Relaxed structures from a DFT study of Sc on W's site at the coherent twin boundary on (112) in W (Im-3m)

They can include metastable forms and reference structures, such as a clean host or a free molecule. Learned potentials proposed many of the starting structures, and made any amorphous part.

A guest at one site (ScW167), relaxed in r2SCAN with the slip held:
168
Lattice="0 -8.9631 0 8.2331 4.4815 0 0 0 36.4246" pbc="T T T"
W 0.914 -6.722 1.205
W 3.662 -6.722 1.204
W 0.916 -2.241 1.205
W 3.659 -2.241 1.205
W 6.404 -2.241 1.205
W 6.405 2.241 1.204
W 0.004 -4.481 2.499
W 2.748 -4.482 2.497
W 5.494 -4.479 2.496
W 0.004 0 2.499
W 2.748 0 2.497
W 5.494 -0.002 2.496
W 1.838 -6.722 3.789
W 1.835 -2.241 3.795
W 4.578 -2.241 3.796
W 7.326 -2.241 3.796
W 4.579 2.241 3.792
W 7.323 2.241 3.791
W 0.925 -4.475 5.076
W 3.674 -4.486 5.072
W 6.41 -4.485 5.08
W 0.925 -0.006 5.076
W 3.674 0.004 5.072
W 6.41 0.003 5.08
W 2.736 -6.722 6.381
W 2.74 -2.241 6.386
W 5.477 -2.241 6.377
W 8.225 -2.241 6.354
W 5.491 2.241 6.375
W 8.222 2.241 6.378
W 4.58 -4.486 7.646
W 1.849 -4.45 7.636
W 1.849 -0.032 7.636
W 4.58 0.005 7.646
W 7.321 -4.475 7.652
W 7.321 -0.006 7.652
Sc 0.876 -6.722 9.022
W 3.709 -6.722 9.022
W 0.896 -2.241 9.022
W 3.663 -2.241 9.022
W 6.315 -2.241 9.022
W 6.395 2.241 9.022
W 4.58 -4.486 10.399
W 7.321 -4.475 10.393
W 1.849 -4.45 10.409
W 1.849 -0.032 10.409
W 4.58 0.005 10.399
W 7.321 -0.006 10.393
W 2.736 -6.722 11.663
W 2.74 -2.241 11.659
W 5.477 -2.241 11.667
W 8.225 -2.241 11.691
W 5.491 2.241 11.67
W 8.222 2.241 11.666
W 0.925 -4.475 12.969
W 3.674 -4.486 12.973
W 6.41 -4.485 12.965
W 0.925 -0.006 12.969
W 3.674 0.004 12.973
W 6.41 0.003 12.965
W 1.835 -2.241 14.249
W 4.578 -2.241 14.249
W 7.326 -2.241 14.249
W 1.838 -6.722 14.256
W 4.579 2.241 14.252
W 7.323 2.241 14.254
W 0.004 -4.481 15.546
W 2.748 -4.482 15.548
W 5.494 -4.479 15.549
W 0.004 0 15.546
W 2.748 0 15.548
W 5.494 -0.002 15.549
W 0.914 -6.722 16.84
W 3.662 -6.722 16.841
W 0.916 -2.241 16.839
W 3.659 -2.241 16.84
W 6.404 -2.241 16.84
W 6.405 2.241 16.84
W 1.83 -4.482 18.134
W 4.574 -4.482 18.135
W 7.319 -4.482 18.135
W 1.83 0 18.134
W 4.574 0 18.135
W 7.319 0.001 18.135
W 2.742 -6.722 19.428
W 2.742 -2.241 19.428
W 5.487 -2.241 19.428
W 8.231 -2.241 19.428
W 5.487 2.241 19.429
W 8.232 2.241 19.428
W 0.911 -4.481 20.723
W 3.656 -4.481 20.723
W 6.4 -4.482 20.723
W 0.911 0 20.723
W 3.656 0 20.723
W 6.4 0 20.723
W 1.823 -6.722 22.018
W 1.823 -2.241 22.018
W 4.568 -2.241 22.017
W 7.311 -2.241 22.018
W 4.567 2.241 22.018
W 7.311 2.241 22.018
W 2.735 -4.482 23.304
W 5.479 -4.482 23.304
W 8.223 -4.481 23.304
W 2.735 0 23.304
W 5.479 0 23.304
W 8.223 0 23.304
W 0.917 -6.722 24.603
W 3.661 -6.722 24.603
W 0.917 -2.241 24.602
W 3.661 -2.241 24.603
W 6.406 -2.241 24.603
W 6.405 2.241 24.602
W 1.826 -4.481 25.866
W 4.57 -4.482 25.865
W 7.314 -4.482 25.866
W 1.826 0 25.866
W 4.57 0 25.865
W 7.314 0 25.866
W 0.017 -6.722 27.235
W 2.762 -6.722 27.235
W 0.016 -2.241 27.235
W 2.761 -2.241 27.235
W 5.505 -2.241 27.235
W 5.505 2.241 27.235
W 1.826 -4.481 28.603
W 4.57 -4.482 28.604
W 7.314 -4.482 28.604
W 1.826 0 28.603
W 4.57 0 28.604
W 7.314 0 28.604
W 0.917 -6.722 29.866
W 3.661 -6.722 29.866
W 0.917 -2.241 29.867
W 3.661 -2.241 29.867
W 6.406 -2.241 29.866
W 6.405 2.241 29.867
W 2.735 -4.482 31.166
W 5.479 -4.482 31.166
W 8.223 -4.481 31.165
W 2.735 0 31.166
W 5.479 0 31.166
W 8.223 0 31.165
W 1.823 -6.722 32.452
W 1.823 -2.241 32.451
W 4.568 -2.241 32.452
W 7.311 -2.241 32.451
W 4.567 2.241 32.452
W 7.311 2.241 32.451
W 0.911 -4.481 33.746
W 3.656 -4.481 33.746
W 6.4 -4.482 33.746
W 0.911 0 33.746
W 3.656 0 33.746
W 6.4 0 33.746
W 2.742 -6.722 35.041
W 2.742 -2.241 35.041
W 5.487 -2.241 35.042
W 8.231 -2.241 35.041
W 5.487 2.241 35.04
W 8.232 2.241 35.041
W 1.83 -4.482 36.335
W 4.574 -4.482 36.334
W 7.319 -4.482 36.334
W 1.83 0 36.335
W 4.574 0 36.334
W 7.319 0.001 36.334

A guest at one site (ScW167), relaxed in r2SCAN with the slip held:
168
Lattice="0 -8.9631 0 8.2331 4.4815 0 0 0 36.4246" pbc="T T T"
W 0.913 -6.722 1.205
W 3.658 -6.723 1.203
W 0.913 -2.241 1.205
W 3.658 -2.24 1.203
W 6.405 -2.244 1.203
W 6.405 2.244 1.203
W 0.002 -4.482 2.494
W 2.747 -4.482 2.5
W 5.489 -4.482 2.501
W 0.007 0 2.506
W 2.75 0 2.49
W 5.489 0 2.497
W 1.838 -6.717 3.789
W 1.838 -2.246 3.789
W 4.588 -2.236 3.785
W 7.321 -2.237 3.79
W 4.588 2.236 3.785
W 7.321 2.237 3.79
W 0.917 -4.482 5.078
W 3.672 -4.482 5.085
W 6.411 -4.482 5.081
W 0.917 0 5.056
W 3.666 0 5.094
W 6.429 0 5.073
W 0.012 -6.738 6.391
W 2.767 -6.688 6.362
W 2.767 -2.275 6.362
W 0.012 -2.225 6.391
W 5.497 -2.242 6.374
W 5.497 2.242 6.374
W 1.852 -4.482 7.646
W 4.679 0 7.641
W 7.336 0 7.64
W 4.612 -4.482 7.656
W 7.289 -4.482 7.654
Sc 1.907 0 7.695
W 3.645 -6.714 9.024
W 3.645 -2.249 9.024
W 6.393 -2.239 9.037
W 6.393 2.239 9.037
W 0.891 -6.661 9.057
W 0.891 -2.302 9.057
W 1.825 -4.482 10.403
W 4.568 -4.482 10.391
W 7.327 -4.482 10.39
W 1.803 0 10.442
W 4.542 0 10.381
W 7.299 0 10.402
W 2.737 -6.714 11.672
W 2.737 -2.249 11.672
W 5.478 -2.241 11.663
W 8.214 -2.232 11.672
W 5.478 2.241 11.663
W 8.214 2.232 11.672
W 0.915 -4.482 12.968
W 3.662 -4.482 12.959
W 6.406 -4.482 12.963
W 0.921 0 12.954
W 3.669 0 12.963
W 6.4 0 12.965
W 7.322 -2.244 14.25
W 7.322 2.244 14.25
W 1.833 -6.722 14.252
W 1.833 -2.241 14.252
W 4.578 -2.241 14.251
W 4.578 2.241 14.251
W 0.001 -4.482 15.546
W 2.746 -4.482 15.544
W 5.489 -4.482 15.543
W 0.002 0 15.55
W 2.745 0 15.544
W 5.492 0 15.545
W 0.917 -6.722 16.84
W 3.661 -6.723 16.839
W 0.917 -2.241 16.84
W 3.661 -2.24 16.839
W 6.405 -2.24 16.841
W 6.405 2.24 16.841
W 1.833 -4.482 18.133
W 4.577 -4.482 18.133
W 7.321 -4.482 18.132
W 1.833 0 18.134
W 4.575 0 18.133
W 7.321 0 18.134
W 0.003 -6.723 19.427
W 2.748 -6.722 19.428
W 0.003 -2.241 19.427
W 2.748 -2.241 19.428
W 5.492 -2.241 19.427
W 5.492 2.241 19.427
W 0.917 -4.482 20.721
W 3.661 -4.482 20.721
W 6.406 -4.482 20.722
W 0.917 0 20.721
W 3.661 0 20.721
W 6.405 0 20.721
W 1.829 -6.722 22.016
W 1.829 -2.241 22.016
W 4.573 -2.241 22.017
W 7.318 -2.241 22.017
W 4.573 2.241 22.017
W 7.318 2.241 22.017
W 2.741 -4.482 23.302
W 5.485 -4.482 23.302
W 8.23 -4.482 23.303
W 2.741 0 23.302
W 5.485 0 23.303
W 8.23 0 23.302
W 0.923 -6.722 24.602
W 3.667 -6.722 24.601
W 0.923 -2.241 24.602
W 3.667 -2.241 24.601
W 6.412 -2.241 24.601
W 6.412 2.241 24.601
W 1.833 -4.482 25.865
W 4.577 -4.482 25.864
W 7.32 -4.482 25.864
W 1.833 0 25.865
W 4.576 0 25.864
W 7.321 0 25.866
W 0.016 -6.722 27.233
W 2.76 -6.722 27.232
W 0.016 -2.241 27.233
W 2.76 -2.241 27.232
W 5.506 -2.241 27.234
W 5.506 2.241 27.234
W 1.817 -4.482 28.603
W 4.562 -4.482 28.603
W 7.307 -4.482 28.602
W 1.816 0 28.604
W 4.562 0 28.602
W 7.306 0 28.604
W 0.909 -6.722 29.866
W 3.653 -6.722 29.865
W 0.909 -2.241 29.866
W 3.653 -2.241 29.865
W 6.398 -2.241 29.865
W 6.398 2.241 29.865
W 2.726 -4.482 31.165
W 5.47 -4.482 31.164
W 8.214 -4.482 31.166
W 2.727 0 31.165
W 5.47 0 31.164
W 8.215 0 31.165
W 1.815 -6.722 32.45
W 1.815 -2.241 32.45
W 4.56 -2.241 32.451
W 7.304 -2.24 32.45
W 4.56 2.241 32.451
W 7.304 2.24 32.45
W 0.904 -4.482 33.746
W 3.648 -4.482 33.745
W 6.393 -4.482 33.747
W 0.904 0 33.745
W 3.647 0 33.746
W 6.393 0 33.745
W 2.737 -6.723 35.04
W 2.737 -2.24 35.04
W 5.481 -2.241 35.039
W 8.226 -2.241 35.039
W 5.481 2.241 35.039
W 8.226 2.241 35.039
W 1.825 -4.482 36.334
W 4.569 -4.482 36.335
W 7.313 -4.482 36.335
W 1.824 0 36.337
W 4.571 0 36.333
W 7.312 0 36.334

A guest at one site (ScW167), relaxed in r2SCAN with the slip held:
168
Lattice="0 -8.9631 0 8.2331 4.4815 0 0 0 36.4246" pbc="T T T"
W 0.922 -6.722 1.194
W 3.661 -6.722 1.201
W 0.917 -2.241 1.206
W 3.661 -2.241 1.207
W 6.41 -2.241 1.212
W 6.406 2.241 1.202
W 0.005 -4.475 2.494
W 2.752 -4.485 2.49
W 5.486 -4.487 2.493
W 0.005 -0.007 2.494
W 2.752 0.004 2.49
W 5.486 0.005 2.493
W 1.827 -6.722 3.798
W 1.833 -2.241 3.798
W 4.568 -2.241 3.793
W 7.307 -2.241 3.751
W 4.58 2.241 3.788
W 7.308 2.241 3.79
W 3.664 -4.483 5.078
W 6.408 -4.475 5.088
W 0.932 -4.444 5.063
W 0.932 -0.037 5.063
W 3.664 0.001 5.078
W 6.408 -0.006 5.088
W 2.773 -6.722 6.377
W 2.746 -2.241 6.394
W 5.434 -2.241 6.385
Sc 8.216 -2.241 6.391
W 5.465 2.241 6.379
W 8.224 2.241 6.384
W 1.826 -4.487 7.649
W 1.826 0.005 7.649
W 4.569 -4.482 7.66
W 7.296 -4.52 7.682
W 4.569 0 7.66
W 7.296 0.038 7.682
W 3.647 -6.722 9.03
W 0.911 -2.241 9.037
W 3.642 -2.241 9.035
W 6.392 -2.241 9.027
W 6.392 2.241 9.015
W 0.92 -6.722 9.061
W 1.845 -4.478 10.404
W 4.588 -4.482 10.398
W 7.335 -4.479 10.412
W 1.845 -0.004 10.404
W 4.588 0.001 10.398
W 7.335 -0.002 10.412
W 0.004 -6.722 11.673
W 2.751 -6.722 11.666
W 0.001 -2.241 11.661
W 2.748 -2.241 11.666
W 5.494 -2.241 11.663
W 5.494 2.241 11.664
W 0.933 -4.481 12.966
W 3.676 -4.481 12.963
W 6.419 -4.481 12.965
W 0.933 0 12.966
W 3.676 0 12.963
W 6.419 -0.001 12.965
W 1.839 -2.241 14.249
W 4.584 -2.241 14.249
W 7.329 -2.241 14.25
W 7.328 2.241 14.249
W 1.84 -6.722 14.251
W 4.583 2.241 14.251
W 0.005 -4.481 15.547
W 2.751 -4.481 15.546
W 5.494 -4.481 15.546
W 0.005 0 15.547
W 2.751 0 15.546
W 5.494 0 15.546
W 0.917 -6.722 16.839
W 3.661 -6.722 16.839
W 0.916 -2.241 16.839
W 3.66 -2.241 16.839
W 6.405 -2.241 16.84
W 6.405 2.241 16.84
W 1.829 -4.482 18.134
W 4.573 -4.482 18.134
W 7.318 -4.481 18.133
W 1.829 0 18.134
W 4.573 0 18.134
W 7.318 0 18.133
W 2.741 -6.722 19.427
W 2.741 -2.241 19.427
W 5.485 -2.241 19.427
W 8.229 -2.241 19.427
W 5.485 2.241 19.427
W 8.23 2.241 19.427
W 0.908 -4.482 20.721
W 3.653 -4.482 20.721
W 6.397 -4.482 20.721
W 0.908 0 20.721
W 3.653 0 20.721
W 6.397 0 20.721
W 1.819 -6.722 22.016
W 1.819 -2.241 22.016
W 4.563 -2.241 22.016
W 7.307 -2.241 22.016
W 4.563 2.241 22.016
W 7.307 2.241 22.016
W 2.729 -4.482 23.302
W 5.473 -4.482 23.302
W 8.218 -4.482 23.302
W 2.729 0 23.302
W 5.473 0 23.302
W 8.218 0 23.302
W 0.91 -6.722 24.601
W 3.655 -6.722 24.601
W 0.91 -2.241 24.601
W 3.655 -2.241 24.601
W 6.399 -2.241 24.601
W 6.399 2.241 24.601
W 1.818 -4.481 25.864
W 4.562 -4.482 25.865
W 7.307 -4.481 25.864
W 1.818 0 25.864
W 4.562 0 25.865
W 7.307 0 25.864
W 0.008 -6.722 27.233
W 2.753 -6.722 27.233
W 0.009 -2.241 27.234
W 2.753 -2.241 27.233
W 5.497 -2.241 27.234
W 5.497 2.241 27.234
W 1.827 -4.482 28.601
W 4.572 -4.481 28.603
W 7.316 -4.481 28.602
W 1.827 0 28.601
W 4.572 0 28.603
W 7.316 0 28.602
W 0.92 -6.722 29.866
W 3.664 -6.722 29.866
W 0.92 -2.241 29.865
W 3.664 -2.241 29.866
W 6.409 -2.241 29.866
W 6.408 2.241 29.865
W 2.74 -4.481 31.165
W 5.484 -4.482 31.164
W 8.228 -4.482 31.164
W 2.74 0 31.165
W 5.484 0.001 31.164
W 8.228 0.001 31.164
W 7.317 -2.241 32.448
W 4.574 2.241 32.449
W 1.828 -6.722 32.45
W 1.828 -2.241 32.45
W 4.574 -2.241 32.451
W 7.318 2.241 32.45
W 0.918 -4.482 33.745
W 3.661 -4.482 33.744
W 6.407 -4.482 33.744
W 0.918 0.001 33.745
W 3.661 0 33.744
W 6.407 0.001 33.744
W 0.002 -6.722 35.043
W 2.751 -6.722 35.039
W 0.005 -2.241 35.04
W 2.748 -2.241 35.04
W 5.492 -2.241 35.039
W 5.493 2.241 35.039
W 1.835 -4.482 36.333
W 4.582 -4.479 36.333
W 7.323 -4.482 36.335
W 1.835 0.001 36.333
W 4.582 -0.003 36.333
W 7.323 0 36.335

A guest at one site (ScW167), relaxed in r2SCAN with the slip held:
168
Lattice="0 -8.9631 0 8.2331 4.4815 0 0 0 36.4246" pbc="T T T"
Sc 0.917 -6.722 1.213
W 3.702 -6.722 1.209
W 0.917 -2.241 1.212
W 3.676 -2.241 1.219
W 6.365 -2.241 1.213
W 6.389 2.241 1.203
W 2.749 -4.487 2.506
W 5.495 -4.481 2.515
W 2.749 0.006 2.506
W 5.495 0 2.515
W 8.222 0.039 2.526
W 8.222 4.443 2.526
W 1.849 -6.722 3.844
W 1.85 -2.241 3.811
W 4.578 -2.241 3.815
W 7.332 -2.241 3.804
W 4.59 2.241 3.809
W 7.327 2.241 3.802
W 0.925 -4.475 5.098
W 3.675 -4.476 5.099
W 6.411 -4.479 5.102
W 0.925 -0.007 5.098
W 3.675 -0.005 5.099
W 6.411 -0.002 5.102
W 2.74 -6.722 6.387
W 0 -2.241 6.392
W 2.745 -2.241 6.397
W 5.49 -2.241 6.397
W 8.227 -2.241 6.402
W 5.49 2.241 6.389
W 1.835 -4.481 7.657
W 4.576 -4.484 7.658
W 7.322 -4.482 7.66
W 1.835 0 7.657
W 4.576 0.003 7.658
W 7.322 0 7.66
W 0.904 -6.722 9.026
W 3.649 -6.722 9.026
W 0.904 -2.241 9.028
W 3.648 -2.241 9.028
W 6.391 -2.241 9.028
W 6.393 2.241 9.028
W 1.837 -4.481 10.398
W 4.582 -4.482 10.399
W 7.326 -4.481 10.399
W 1.837 -0.001 10.398
W 4.582 0 10.399
W 7.326 0 10.399
W 0 -6.722 11.661
W 2.744 -6.722 11.659
W 0 -2.241 11.66
W 2.745 -2.241 11.66
W 5.489 -2.241 11.661
W 5.489 2.241 11.66
W 0.927 -4.482 12.96
W 3.671 -4.482 12.96
W 6.416 -4.482 12.961
W 0.927 0 12.96
W 3.671 0 12.96
W 6.416 0 12.961
W 1.838 -6.722 14.245
W 1.837 -2.241 14.246
W 4.582 -2.241 14.246
W 7.326 -2.241 14.245
W 4.582 2.241 14.245
W 7.326 2.241 14.245
W 0.005 -4.482 15.541
W 2.749 -4.481 15.541
W 5.493 -4.481 15.541
W 0.005 0 15.541
W 2.749 0 15.541
W 5.493 0 15.541
W 0.917 -6.722 16.835
W 3.661 -6.722 16.835
W 0.916 -2.241 16.835
W 3.661 -2.241 16.835
W 6.405 -2.241 16.835
W 6.405 2.241 16.835
W 1.83 -4.482 18.129
W 4.574 -4.482 18.129
W 7.319 -4.481 18.129
W 1.83 0 18.129
W 4.574 0 18.129
W 7.319 0 18.129
W 2.743 -6.722 19.423
W 2.743 -2.241 19.423
W 5.487 -2.241 19.423
W 8.232 -2.241 19.423
W 5.487 2.241 19.423
W 8.232 2.241 19.423
W 0.911 -4.481 20.717
W 3.655 -4.481 20.717
W 6.399 -4.482 20.717
W 0.911 0 20.717
W 3.655 0 20.717
W 6.399 0 20.717
W 1.822 -6.722 22.012
W 1.822 -2.241 22.012
W 4.566 -2.241 22.012
W 7.311 -2.241 22.012
W 4.566 2.241 22.012
W 7.311 2.241 22.012
W 2.732 -4.482 23.298
W 5.477 -4.481 23.298
W 8.221 -4.481 23.298
W 2.732 0 23.298
W 5.477 0 23.298
W 8.221 0 23.298
W 0.914 -6.722 24.598
W 3.658 -6.722 24.597
W 0.914 -2.241 24.598
W 3.658 -2.241 24.597
W 6.403 -2.241 24.598
W 6.403 2.241 24.598
W 1.821 -4.481 25.86
W 4.566 -4.482 25.86
W 7.31 -4.482 25.861
W 1.821 0 25.86
W 4.566 0 25.86
W 7.31 0 25.861
W 0.011 -6.722 27.23
W 2.754 -6.722 27.23
W 0.011 -2.241 27.231
W 2.756 -2.241 27.23
W 5.501 -2.241 27.23
W 5.499 2.241 27.229
W 1.824 -4.482 28.6
W 4.569 -4.482 28.597
W 7.314 -4.482 28.599
W 1.824 0 28.6
W 4.569 0 28.597
W 7.314 0.001 28.599
W 0.914 -6.722 29.865
W 3.662 -6.722 29.862
W 0.917 -2.241 29.864
W 3.66 -2.241 29.864
W 6.403 -2.241 29.864
W 6.404 2.241 29.863
W 2.735 -4.482 31.162
W 5.481 -4.479 31.162
W 8.223 -4.482 31.164
W 2.735 0 31.162
W 5.481 -0.002 31.162
W 8.223 0 31.164
W 1.827 -6.722 32.442
W 4.565 2.241 32.447
W 7.31 2.241 32.448
W 1.822 -2.241 32.452
W 4.564 -2.241 32.454
W 7.313 -2.241 32.456
W 0.912 -4.475 33.742
W 3.659 -4.485 33.738
W 6.394 -4.487 33.742
W 0.912 -0.007 33.742
W 3.659 0.003 33.738
W 6.394 0.005 33.742
W 2.736 -6.722 35.046
W 2.741 -2.241 35.048
W 5.478 -2.241 35.04
W 8.219 -2.241 35.005
W 5.49 2.241 35.035
W 8.218 2.241 35.038
W 4.573 -4.482 36.332
W 7.319 -4.475 36.342
W 1.844 -4.444 36.321
W 1.844 -0.037 36.321
W 4.573 0 36.332
W 7.319 -0.006 36.342

A guest at one site (ScW167), relaxed in r2SCAN with the slip held:
168
Lattice="0 -8.9631 0 8.2331 4.4815 0 0 0 36.4246" pbc="T T T"
W 0.901 -6.684 1.232
W 3.66 -6.728 1.211
W 0.901 -2.279 1.232
W 3.66 -2.235 1.211
W 6.406 -2.241 1.22
W 6.406 2.241 1.22
W 0.006 -4.482 2.505
W 2.762 -4.482 2.514
W 5.49 -4.482 2.518
W 0.011 0 2.506
W 2.76 0 2.547
W 5.502 0 2.512
W 1.836 -6.716 3.812
W 1.836 -2.247 3.812
W 4.587 -2.246 3.812
W 7.321 -2.243 3.815
W 4.587 2.246 3.812
W 7.321 2.243 3.815
W 0.927 -4.482 5.092
W 3.671 -4.482 5.097
W 6.417 -4.482 5.098
W 0.921 0 5.101
W 3.67 0 5.087
W 6.417 0 5.09
W 2.742 -6.722 6.393
W 2.742 -2.241 6.393
W 5.485 -2.239 6.396
W 8.231 -2.241 6.396
W 5.485 2.239 6.396
W 8.231 2.241 6.396
W 1.835 -4.482 7.657
W 4.58 -4.482 7.658
W 7.322 -4.482 7.659
W 1.839 0 7.653
W 4.579 0 7.657
W 7.323 0 7.658
W 0.904 -6.723 9.028
W 3.648 -6.722 9.029
W 0.904 -2.24 9.028
W 3.648 -2.241 9.029
W 6.393 -2.24 9.029
W 6.393 2.24 9.029
W 1.838 -4.482 10.398
W 4.582 -4.482 10.398
W 7.326 -4.482 10.398
W 1.838 0 10.397
W 4.583 0 10.397
W 7.328 0 10.398
W 0.001 -6.722 11.66
W 2.745 -6.723 11.66
W 0.001 -2.241 11.66
W 2.745 -2.24 11.66
W 5.49 -2.241 11.66
W 5.49 2.241 11.66
W 0.928 -4.482 12.96
W 3.671 -4.482 12.96
W 6.416 -4.482 12.96
W 0.927 0 12.959
W 3.672 0 12.96
W 6.416 0 12.96
W 1.838 -6.722 14.245
W 1.838 -2.241 14.245
W 4.582 -2.241 14.245
W 7.326 -2.241 14.245
W 4.582 2.241 14.245
W 7.326 2.241 14.245
W 0.005 -4.482 15.541
W 2.749 -4.482 15.541
W 5.493 -4.482 15.541
W 0.005 0 15.541
W 2.749 0 15.54
W 5.493 0 15.541
W 0.917 -6.722 16.835
W 3.661 -6.722 16.835
W 0.917 -2.241 16.835
W 3.661 -2.241 16.835
W 6.405 -2.241 16.835
W 6.405 2.241 16.835
W 1.83 -4.482 18.128
W 4.574 -4.482 18.128
W 7.318 -4.482 18.129
W 1.83 0 18.128
W 4.574 0 18.128
W 7.318 0 18.129
W 2.743 -6.722 19.422
W 2.743 -2.241 19.422
W 5.487 -2.241 19.422
W 8.231 -2.241 19.422
W 5.487 2.241 19.422
W 8.231 2.241 19.422
W 0.91 -4.482 20.716
W 3.655 -4.482 20.716
W 6.399 -4.482 20.716
W 0.91 0 20.717
W 3.655 0 20.716
W 6.399 0 20.716
W 1.822 -6.722 22.012
W 1.822 -2.241 22.012
W 4.566 -2.241 22.012
W 7.31 -2.241 22.012
W 4.566 2.241 22.012
W 7.31 2.241 22.012
W 2.732 -4.482 23.297
W 5.476 -4.482 23.297
W 8.221 -4.482 23.297
W 2.732 0 23.297
W 5.476 0 23.297
W 8.221 0 23.297
W 0.914 -6.723 24.597
W 3.658 -6.722 24.597
W 0.914 -2.24 24.597
W 3.658 -2.241 24.597
W 6.402 -2.241 24.597
W 6.402 2.241 24.597
W 1.821 -4.482 25.859
W 4.564 -4.482 25.859
W 7.309 -4.482 25.86
W 1.822 0 25.86
W 4.567 0 25.859
W 7.311 0 25.859
W 0.011 -6.722 27.228
W 2.755 -6.723 27.229
W 0.011 -2.241 27.228
W 2.755 -2.24 27.229
W 5.5 -2.241 27.228
W 5.5 2.241 27.228
W 1.825 -4.482 28.6
W 4.569 -4.482 28.599
W 7.314 -4.482 28.6
W 1.82 0 28.604
W 4.57 0 28.598
W 7.312 0 28.599
W 0.917 -6.722 29.864
W 3.661 -6.723 29.861
W 0.917 -2.241 29.864
W 3.661 -2.24 29.861
W 6.407 -2.242 29.861
W 6.407 2.242 29.861
W 2.733 -4.482 31.165
W 5.475 -4.482 31.167
W 8.222 -4.482 31.17
W 2.738 0 31.156
W 5.476 0 31.159
W 8.221 0 31.16
W 1.823 -6.716 32.445
W 1.823 -2.247 32.445
W 4.571 -2.238 32.442
W 7.306 -2.236 32.445
W 4.571 2.238 32.442
W 7.306 2.236 32.445
W 0.897 -4.482 33.743
W 6.391 -4.482 33.745
W 0.899 0 33.71
W 6.402 0 33.739
W 3.653 -4.482 33.752
W 3.649 0 33.751
W 2.758 -6.684 35.025
W 2.758 -2.279 35.025
W 5.486 -2.241 35.037
W 8.232 -2.247 35.046
W 5.486 2.241 35.037
W 8.232 2.247 35.046
W 1.83 -4.482 36.341
W 4.589 -4.482 36.348
W 7.278 -4.482 36.343
Sc 1.83 0 36.341
W 4.614 0 36.338
W 7.303 0 36.333
